Relaxed structures from a DFT study of these cases, among others:
- the reaction Ga(acac)2* + F* → Ga vacancy + GaF(acac)2(g) at a top Ga atom (originally bonded to 3 F and 2 O) on fluorinated β-Ga2O3(010), with 11.6 F per nm²
- the reaction Ga(acac)* + F* + Hacac(g) → Ga(acac)2* + HF(g) at a top Ga atom (originally bonded to 3 F and 2 O) on fluorinated β-Ga2O3(010), with 11.6 F per nm²
- the reaction Ga* + 3 F* → Ga vacancy + GaF3(g) at a top Ga atom (originally bonded to 3 F and 2 O) on fluorinated β-Ga2O3(010), with 11.6 F per nm²
- the reaction Ga* + 3 F* + 2 Sn(acac)2(g) → Ga vacancy + GaF(acac)2(g) + 2 SnF(acac)(g) at a top Ga atom (originally bonded to 3 F and 2 O) on fluorinated β-Ga2O3(010), with 11.6 F per nm²
- a top Ga atom (originally bonded to 3 F and 2 O) carrying 2 acac (the surface has 2 F fewer) on fluorinated β-Ga2O3(010), with 11.6 F per nm²
- a top Ga atom (originally bonded to 3 F and 2 O) carrying 1 acac (the surface has 1 F fewer) on fluorinated β-Ga2O3(010), with 11.6 F per nm²
- the reaction Ga(acac)* + F* + Sn(acac)2(g) → Ga(acac)2* + SnF(acac)(g) at a top Ga atom (originally bonded to 3 F and 2 O) on fluorinated β-Ga2O3(010), with 11.6 F per nm²
- the vacancy left by removing a top Ga atom (originally bonded to 3 F and 2 O) and 3 F on fluorinated β-Ga2O3(010), with 11.6 F per nm²

They can include metastable forms and reference structures, such as a clean host or a free molecule. Learned potentials proposed many of the starting structures, and made any amorphous part.

A slab (C10F30Ga48H14O60), relaxed in r2SCAN+rVV10 with the first 48 atoms held:
162
Lattice="11.595 0 0 -2.9132 11.8541 0 0 0 30" pbc="T T F"
F 0.421 1.846 6.002
F 6.207 1.847 6.006
F 2.45 10.017 6.001
F 8.243 10.016 6
F 1.438 5.93 6.186
F 7.235 5.929 6.186
F 4.337 5.929 6.371
F 10.134 5.93 6.371
Ga 0.072 5.023 7.224
Ga 5.868 5.022 7.224
Ga 2.802 6.839 7.224
Ga 8.6 6.838 7.224
F 1.545 0.019 7.572
F 7.342 0.02 7.572
Ga 1.18 1.976 7.566
Ga 6.975 1.976 7.567
O 1.456 3.825 7.609
F 4.438 3.794 7.647
O 7.253 3.825 7.608
F 10.237 3.793 7.646
O 1.418 8.035 7.608
O 7.216 8.034 7.609
F -1.565 8.067 7.646
F 4.232 8.066 7.645
Ga 1.692 9.885 7.566
Ga 7.489 9.884 7.566
F 1.327 11.842 7.574
F 7.126 11.844 7.573
O 0.003 5.939 8.832
O 2.871 5.923 8.832
O 5.801 5.938 8.832
O 8.669 5.922 8.832
O 2.711 2.022 8.922
O 8.508 2.022 8.923
Ga 2.882 4.02 8.894
Ga 8.68 4.019 8.893
Ga -0.009 7.841 8.893
Ga 5.79 7.84 8.894
O 0.161 9.838 8.921
O 5.959 9.839 8.92
Ga 4.268 1.071 9.055
Ga 10.066 1.071 9.054
O 0.104 1.823 9.086
O 5.9 1.823 9.087
O 2.77 10.037 9.085
O 8.567 10.038 9.085
Ga -1.396 10.79 9.053
Ga 4.402 10.79 9.053
Ga -0.029 4.847 10.316
Ga 5.75 4.845 10.323
Ga 2.908 7.01 10.319
Ga 8.718 7.022 10.315
O 4.148 3.96 10.392
O 9.953 3.981 10.378
O -1.274 7.903 10.386
O 4.516 7.886 10.378
Ga 7.137 1.862 10.544
O 1.536 3.839 10.472
O 7.337 3.864 10.46
O 1.344 8.023 10.477
O 7.13 7.999 10.459
Ga 7.33 9.999 10.548
O 4.268 0.074 10.607
O 10.053 0.055 10.575
Ga 1.358 1.842 10.557
Ga 1.525 10.017 10.569
O -1.395 11.782 10.608
O 4.412 11.803 10.577
O 0.065 5.888 11.845
Ga 2.974 4.052 11.924
Ga 8.762 4.112 11.881
O 5.829 5.838 11.884
O 2.828 5.972 11.852
O 8.617 6.027 11.871
Ga -0.097 7.805 11.913
Ga 5.708 7.762 11.884
O 5.969 1.981 12.046
O 2.788 2.064 11.991
O 8.592 2.103 11.958
O 0.087 9.792 12.004
O 5.885 9.767 11.964
O 8.5 9.877 12.049
Ga 10.15 1.083 12.104
O 0.174 1.929 12.068
O 2.689 9.94 12.098
Ga 4.318 10.769 12.106
Ga 4.374 1.079 12.18
Ga -1.5 10.771 12.178
O 9.994 4.138 13.364
Ga 5.807 4.818 13.414
Ga 0.038 4.861 13.359
Ga 2.847 7.014 13.354
Ga 8.647 7.039 13.407
O 4.47 7.776 13.358
Ga 7.285 1.906 13.496
O 1.586 3.913 13.486
O 7.416 3.945 13.504
O 4.164 4.082 13.494
O -1.286 7.726 13.457
O 7.052 7.929 13.51
O 1.301 7.959 13.505
Ga 7.209 9.962 13.523
O 7.294 0.008 13.579
O 10.099 0.009 13.589
Ga 1.404 1.834 13.553
Ga 1.438 10.028 13.594
O 4.352 0.077 13.739
O -1.479 11.791 13.723
F -0.147 2.212 14.747
F 5.801 2.164 14.668
F 8.713 9.711 14.674
O 2.756 2.06 14.83
O 8.667 2.129 14.828
F 2.891 5.985 14.848
F 2.998 9.726 14.828
O 5.81 9.748 14.842
Ga 2.923 3.904 14.926
Ga 8.902 3.983 14.861
F 0.108 5.878 14.865
F 5.878 5.913 14.895
F 8.59 5.966 14.899
Ga -0.083 7.887 14.905
Ga 5.561 7.901 14.86
O 0.05 9.753 14.852
Ga 10.044 0.936 15.193
Ga 4.446 10.964 15.191
Ga 4.3 1.09 15.37
Ga -1.405 10.842 15.37
F 5.968 0.039 16.092
F 11.461 0.126 16.09
F 8.689 0.022 16.26
F 9.406 4.143 16.536
F 4.95 7.722 16.504
O 4.388 2.569 16.646
F -0.064 7.632 16.647
O 0.151 11.841 16.553
O 2.461 4.378 16.661
H 6.958 2.357 16.875
O -1.882 9.821 16.894
C 5.133 3.4 17.277
C 3.256 4.988 17.48
H 2.786 7.022 17.492
C 6.54 3.037 17.616
H 7.174 3.918 17.714
C 4.58 4.607 17.716
C 0.369 11.524 17.811
H 5.248 0.504 18.027
C -1.36 9.732 18.04
C 2.664 6.167 18.164
H 5.195 5.267 18.312
H 1.595 6.018 18.305
H -1.601 7.708 18.505
C -0.32 10.549 18.505
C 4.313 0.431 18.578
H 6.55 2.516 18.58
H 3.945 1.445 18.753
C -1.93 8.668 18.915
H 8.577 8.693 18.852
H 3.167 6.397 19.102
H -0.014 10.396 19.529
H 1.583 11.807 19.536
H -1.604 8.754 19.948

A slab (C10F30Ga48H14O60), relaxed in r2SCAN+rVV10 with the first 48 atoms held:
162
Lattice="11.595 0 0 -2.9132 11.8541 0 0 0 30" pbc="T T F"
F 0.421 1.846 6.002
F 6.207 1.847 6.006
F 2.45 10.017 6.001
F 8.243 10.016 6
F 1.438 5.93 6.186
F 7.235 5.929 6.186
F 4.337 5.929 6.371
F 10.134 5.93 6.371
Ga 0.072 5.023 7.224
Ga 5.868 5.022 7.224
Ga 2.802 6.839 7.224
Ga 8.6 6.838 7.224
F 1.545 0.019 7.572
F 7.342 0.02 7.572
Ga 1.18 1.976 7.566
Ga 6.975 1.976 7.567
O 1.456 3.825 7.609
F 4.438 3.794 7.647
O 7.253 3.825 7.608
F 10.237 3.793 7.646
O 1.418 8.035 7.608
O 7.216 8.034 7.609
F -1.565 8.067 7.646
F 4.232 8.066 7.645
Ga 1.692 9.885 7.566
Ga 7.489 9.884 7.566
F 1.327 11.842 7.574
F 7.126 11.844 7.573
O 0.003 5.939 8.832
O 2.871 5.923 8.832
O 5.801 5.938 8.832
O 8.669 5.922 8.832
O 2.711 2.022 8.922
O 8.508 2.022 8.923
Ga 2.882 4.02 8.894
Ga 8.68 4.019 8.893
Ga -0.009 7.841 8.893
Ga 5.79 7.84 8.894
O 0.161 9.838 8.921
O 5.959 9.839 8.92
Ga 4.268 1.071 9.055
Ga 10.066 1.071 9.054
O 0.104 1.823 9.086
O 5.9 1.823 9.087
O 2.77 10.037 9.085
O 8.567 10.038 9.085
Ga -1.396 10.79 9.053
Ga 4.402 10.79 9.053
Ga -0.029 4.847 10.317
Ga 5.75 4.845 10.323
Ga 2.908 7.009 10.319
Ga 8.718 7.021 10.315
O 4.148 3.96 10.394
O 9.953 3.981 10.378
O -1.274 7.903 10.386
O 4.516 7.885 10.379
Ga 7.138 1.862 10.543
O 1.535 3.839 10.473
O 7.337 3.865 10.46
O 1.345 8.022 10.477
O 7.13 7.998 10.459
Ga 7.331 9.998 10.549
O 4.268 0.074 10.606
O 10.053 0.054 10.575
Ga 1.358 1.843 10.556
Ga 1.525 10.017 10.568
O -1.395 11.782 10.607
O 4.412 11.803 10.577
O 0.064 5.888 11.846
Ga 2.974 4.051 11.928
Ga 8.762 4.113 11.881
O 5.828 5.837 11.886
O 2.829 5.971 11.853
O 8.617 6.029 11.871
Ga -0.097 7.805 11.912
Ga 5.707 7.762 11.886
O 5.97 1.982 12.044
O 2.787 2.064 11.99
O 8.593 2.102 11.958
O 0.087 9.793 12.002
O 5.886 9.766 11.965
Ga 10.149 1.081 12.104
O 0.173 1.929 12.067
O 2.689 9.941 12.097
O 8.5 9.876 12.051
Ga 4.318 10.769 12.106
Ga 4.375 1.081 12.176
Ga -1.5 10.771 12.177
O 9.994 4.137 13.364
Ga 5.806 4.816 13.416
Ga 0.039 4.86 13.36
Ga 2.847 7.013 13.354
Ga 8.646 7.041 13.407
O 4.469 7.777 13.358
Ga 7.288 1.906 13.493
O 1.586 3.912 13.489
O 7.416 3.945 13.503
O 4.163 4.079 13.498
O -1.287 7.73 13.457
O 7.05 7.93 13.513
O 1.302 7.961 13.503
Ga 7.208 9.96 13.526
O 7.294 0.008 13.578
O 10.098 0.007 13.589
Ga 1.401 1.835 13.551
Ga 1.437 10.03 13.59
O 4.352 0.079 13.733
O -1.483 11.791 13.722
F -0.149 2.209 14.748
F 5.806 2.161 14.663
F 8.71 9.71 14.683
O 2.75 2.056 14.828
O 8.669 2.129 14.828
F 2.892 5.984 14.848
F 2.995 9.731 14.83
O 5.806 9.748 14.845
O 0.048 9.757 14.848
Ga 2.925 3.897 14.938
Ga 8.902 3.983 14.86
F 0.1 5.881 14.864
F 5.879 5.912 14.896
F 8.593 5.967 14.899
Ga -0.079 7.89 14.9
Ga 5.556 7.901 14.865
Ga 10.043 0.934 15.194
Ga 4.443 10.965 15.191
Ga 4.301 1.095 15.361
Ga -1.408 10.842 15.368
F 5.96 0.048 16.09
F 11.458 0.12 16.091
F 8.682 0.024 16.261
O 3.073 0.001 16.549
F 9.398 4.145 16.538
F 4.936 7.716 16.504
O 4.381 2.628 16.602
F -0.017 7.638 16.641
O 2.43 4.391 16.661
H 6.927 2.369 16.9
O -1.857 9.821 16.902
C 5.113 3.448 17.26
H 2.431 6.961 17.443
C 3.221 5.013 17.476
C 6.518 3.085 17.612
H 7.16 3.964 17.667
C 4.55 4.649 17.707
C 0.391 11.535 17.804
H 5.256 0.541 18.027
C -1.304 9.712 18.034
C 2.604 6.169 18.178
H 5.159 5.312 18.305
H -1.557 7.678 18.449
H 1.619 5.88 18.549
C -0.265 10.535 18.493
C 4.314 0.474 18.566
H 6.529 2.614 18.601
H 3.933 1.488 18.705
C -1.846 8.629 18.903
H 8.66 8.675 18.901
H 3.229 6.553 18.98
H 4.487 0.025 19.54
H 0.061 10.371 19.509
H -1.464 8.678 19.92

A slab (C10F30Ga48H14O60), relaxed in r2SCAN+rVV10 with the first 48 atoms held:
162
Lattice="11.595 0 0 -2.9132 11.8541 0 0 0 30" pbc="T T F"
F 0.421 1.846 6.002
F 6.207 1.847 6.006
F 2.45 10.017 6.001
F 8.243 10.016 6
F 1.438 5.93 6.186
F 7.235 5.929 6.186
F 4.337 5.929 6.371
F 10.134 5.93 6.371
Ga 0.072 5.023 7.224
Ga 5.868 5.022 7.224
Ga 2.802 6.839 7.224
Ga 8.6 6.838 7.224
F 1.545 0.019 7.572
F 7.342 0.02 7.572
Ga 1.18 1.976 7.566
Ga 6.975 1.976 7.567
O 1.456 3.825 7.609
F 4.438 3.794 7.647
O 7.253 3.825 7.608
F 10.237 3.793 7.646
O 1.418 8.035 7.608
O 7.216 8.034 7.609
F -1.565 8.067 7.646
F 4.232 8.066 7.645
Ga 1.692 9.885 7.566
Ga 7.489 9.884 7.566
F 1.327 11.842 7.574
F 7.126 11.844 7.573
O 0.003 5.939 8.832
O 2.871 5.923 8.832
O 5.801 5.938 8.832
O 8.669 5.922 8.832
O 2.711 2.022 8.922
O 8.508 2.022 8.923
Ga 2.882 4.02 8.894
Ga 8.68 4.019 8.893
Ga -0.009 7.841 8.893
Ga 5.79 7.84 8.894
O 0.161 9.838 8.921
O 5.959 9.839 8.92
Ga 4.268 1.071 9.055
Ga 10.066 1.071 9.054
O 0.104 1.823 9.086
O 5.9 1.823 9.087
O 2.77 10.037 9.085
O 8.567 10.038 9.085
Ga -1.396 10.79 9.053
Ga 4.402 10.79 9.053
Ga -0.042 4.846 10.315
Ga 5.756 4.839 10.309
Ga 2.909 7.018 10.319
Ga 8.711 7.018 10.318
O 4.152 3.956 10.374
O 9.953 3.957 10.377
O -1.275 7.891 10.388
O 4.518 7.888 10.388
O 1.534 3.845 10.467
O 7.332 3.845 10.464
O 1.34 8.02 10.471
O 7.131 8.007 10.461
Ga 7.326 9.998 10.546
O 4.261 0.068 10.594
O 10.056 0.055 10.573
Ga 1.347 1.846 10.561
Ga 7.144 1.845 10.557
Ga 1.532 10.01 10.561
O -1.393 11.791 10.603
O 4.406 11.787 10.605
O 0.065 5.872 11.85
O 5.858 5.855 11.847
Ga 2.961 4.075 11.88
Ga 8.765 4.075 11.888
O 2.826 5.997 11.86
O 8.639 5.995 11.858
Ga -0.094 7.79 11.911
Ga 5.699 7.768 11.906
O 2.779 2.075 12
O 8.579 2.074 11.978
O 0.081 9.788 11.985
O 5.87 9.769 11.973
O 8.505 9.895 12.044
Ga 4.36 1.09 12.138
Ga 10.157 1.092 12.097
O 5.98 1.937 12.077
O 0.175 1.953 12.077
O 2.696 9.931 12.085
Ga -1.495 10.793 12.176
Ga 4.31 10.795 12.181
O 4.189 4.122 13.36
O 9.999 4.11 13.374
Ga 5.844 4.82 13.359
Ga 0.039 4.851 13.369
Ga 2.868 7.011 13.389
Ga 8.681 7.008 13.388
O 1.602 3.916 13.502
O 7.419 3.912 13.491
O -1.27 7.718 13.459
O 4.515 7.709 13.458
O 1.304 7.936 13.5
O 7.091 7.898 13.471
Ga 1.412 9.997 13.548
Ga 7.209 9.961 13.501
O 10.09 0.011 13.572
Ga 1.422 1.88 13.577
Ga 7.243 1.876 13.563
O 4.306 0.056 13.67
O -1.474 11.833 13.714
O 4.316 11.823 13.732
F 5.659 2.258 14.705
F 8.707 9.695 14.664
O 8.645 2.126 14.845
F -0.132 2.2 14.781
Ga 3.08 4.01 14.848
O 5.843 9.701 14.792
O 0.024 9.757 14.806
F 2.9 9.775 14.776
O 2.812 2.162 14.889
Ga 8.889 3.98 14.865
F 5.86 5.829 14.874
F 0.05 5.858 14.881
F 2.765 5.949 14.897
F 8.588 5.948 14.888
Ga 5.734 7.838 14.907
Ga -0.07 7.89 14.92
Ga 10.036 0.926 15.176
Ga 4.21 1.011 15.249
Ga -1.447 10.817 15.339
Ga 4.461 10.802 15.331
F 11.451 0.076 16.074
F 8.755 0.024 16.247
O 5.652 0.331 16.334
O 2.768 0.066 16.441
F 3.729 4.127 16.491
F 9.329 4.106 16.561
F 0.064 7.64 16.65
F 5.779 7.623 16.644
O -1.776 9.708 16.868
O 4.102 9.98 17.012
H 7.11 2.676 17.056
H 5.361 2.855 17.169
C 6.176 0.854 17.427
H 3.142 2.316 17.626
C 6.217 2.33 17.593
C 2.554 0.253 17.729
C -1.577 9.977 18.082
C 4.103 10.511 18.159
C 3.101 1.495 18.342
C 6.746 0.026 18.374
C -1.019 11.197 18.523
H 6.342 2.609 18.638
H 4.108 1.307 18.724
H -1.328 8.045 18.831
H 8.605 8.598 18.85
C -1.963 8.91 19.046
H 5.331 9.033 19.038
H 2.489 1.796 19.19
H 7.055 0.467 19.311
C 4.43 9.595 19.289
H 3.625 8.861 19.374
H -1.073 11.422 19.579
H -1.842 9.214 20.083
H 4.539 10.121 20.235

A slab (C10F30Ga48H14O60), relaxed in r2SCAN+rVV10 with the first 48 atoms held:
162
Lattice="11.595 0 0 -2.9132 11.8541 0 0 0 30" pbc="T T F"
F 0.421 1.846 6.002
F 6.207 1.847 6.006
F 2.45 10.017 6.001
F 8.243 10.016 6
F 1.438 5.93 6.186
F 7.235 5.929 6.186
F 4.337 5.929 6.371
F 10.134 5.93 6.371
Ga 0.072 5.023 7.224
Ga 5.868 5.022 7.224
Ga 2.802 6.839 7.224
Ga 8.6 6.838 7.224
F 1.545 0.019 7.572
F 7.342 0.02 7.572
Ga 1.18 1.976 7.566
Ga 6.975 1.976 7.567
O 1.456 3.825 7.609
F 4.438 3.794 7.647
O 7.253 3.825 7.608
F 10.237 3.793 7.646
O 1.418 8.035 7.608
O 7.216 8.034 7.609
F -1.565 8.067 7.646
F 4.232 8.066 7.645
Ga 1.692 9.885 7.566
Ga 7.489 9.884 7.566
F 1.327 11.842 7.574
F 7.126 11.844 7.573
O 0.003 5.939 8.832
O 2.871 5.923 8.832
O 5.801 5.938 8.832
O 8.669 5.922 8.832
O 2.711 2.022 8.922
O 8.508 2.022 8.923
Ga 2.882 4.02 8.894
Ga 8.68 4.019 8.893
Ga -0.009 7.841 8.893
Ga 5.79 7.84 8.894
O 0.161 9.838 8.921
O 5.959 9.839 8.92
Ga 4.268 1.071 9.055
Ga 10.066 1.071 9.054
O 0.104 1.823 9.086
O 5.9 1.823 9.087
O 2.77 10.037 9.085
O 8.567 10.038 9.085
Ga -1.396 10.79 9.053
Ga 4.402 10.79 9.053
Ga -0.031 4.847 10.314
Ga 5.755 4.838 10.31
Ga 2.904 7.017 10.314
Ga 8.715 7.018 10.318
O 4.151 3.957 10.379
O 9.956 3.973 10.374
O -1.275 7.897 10.386
O 4.513 7.891 10.377
Ga 7.139 1.857 10.548
O 1.534 3.835 10.476
O 7.338 3.858 10.459
O 1.339 8.025 10.475
O 7.132 8.004 10.46
O 4.268 0.077 10.612
O 10.056 0.059 10.58
Ga 1.352 1.836 10.568
Ga 1.521 10.02 10.57
Ga 7.333 10.003 10.55
O -1.396 11.781 10.612
O 4.413 11.8 10.577
O 0.064 5.88 11.847
O 2.817 5.976 11.844
Ga 2.974 4.054 11.897
Ga 8.769 4.096 11.878
O 5.847 5.848 11.856
O 8.621 6.014 11.869
Ga -0.102 7.804 11.912
Ga 5.703 7.766 11.882
O 5.969 1.975 12.049
O 2.791 2.063 12.009
O 8.591 2.095 11.961
O 0.081 9.797 12.004
O 5.881 9.763 11.97
Ga 10.156 1.086 12.113
O 0.186 1.928 12.092
O 2.687 9.933 12.096
O 8.499 9.888 12.053
Ga 4.313 10.769 12.105
Ga 4.376 1.072 12.195
Ga -1.501 10.784 12.195
Ga 0.046 4.837 13.35
Ga 2.831 7.016 13.349
O 4.178 4.12 13.421
O 10 4.117 13.359
Ga 5.832 4.821 13.372
Ga 8.644 7.027 13.402
O -1.299 7.727 13.449
O 4.47 7.736 13.368
Ga 7.267 1.901 13.513
O 1.605 3.904 13.511
O 7.422 3.932 13.496
O 7.049 7.917 13.51
O 1.283 7.957 13.493
Ga 7.207 9.961 13.526
O 7.29 0.004 13.579
O 10.096 0.008 13.595
Ga 1.44 1.846 13.589
Ga 1.43 10.023 13.594
O 4.345 0.066 13.75
O -1.466 11.805 13.749
F 5.745 2.177 14.657
F 8.712 9.713 14.661
O 8.661 2.123 14.833
F -0.132 2.217 14.774
F 3.001 9.7 14.81
O 5.802 9.729 14.841
O 2.818 2.087 14.88
Ga 3.017 3.961 14.885
Ga 8.905 3.971 14.856
F 0.062 5.862 14.852
F 5.867 5.872 14.881
F 8.583 5.949 14.895
F 2.759 6.004 14.866
Ga -0.1 7.884 14.897
Ga 5.571 7.883 14.861
O 0.039 9.743 14.851
Ga 10.04 0.93 15.203
Ga 4.445 10.949 15.186
Ga 4.296 1.045 15.419
Ga -1.407 10.836 15.394
F 5.959 0.01 16.061
F 11.455 0.125 16.095
F 8.688 0.002 16.251
F 9.436 4.132 16.526
F 5.024 7.631 16.517
F -0.09 7.594 16.633
O 0.179 11.776 16.586
O 4.84 2.319 16.9
H 0.218 3.958 16.868
C 3.38 4.198 16.856
O -1.926 9.803 16.885
H 3.429 5.27 17.042
C 4.651 3.529 17.125
H 1.078 5.441 17.294
H 5.781 5.326 17.353
C 2.18 3.569 17.561
H 6.707 3.808 17.65
C 0.93 4.4 17.574
C 5.749 4.313 17.759
C 0.42 11.384 17.824
H 5.34 0.291 18.04
C -1.394 9.669 18.027
O 2.232 2.473 18.071
H -1.755 7.649 18.44
C -0.31 10.417 18.491
C 4.425 0.172 18.61
H 0.462 4.326 18.555
H 5.518 4.412 18.826
H 4.08 1.165 18.901
C -2.009 8.615 18.884
H 8.501 8.715 18.856
H 0.013 10.206 19.499
H 1.712 11.441 19.503
H -1.65 8.649 19.909
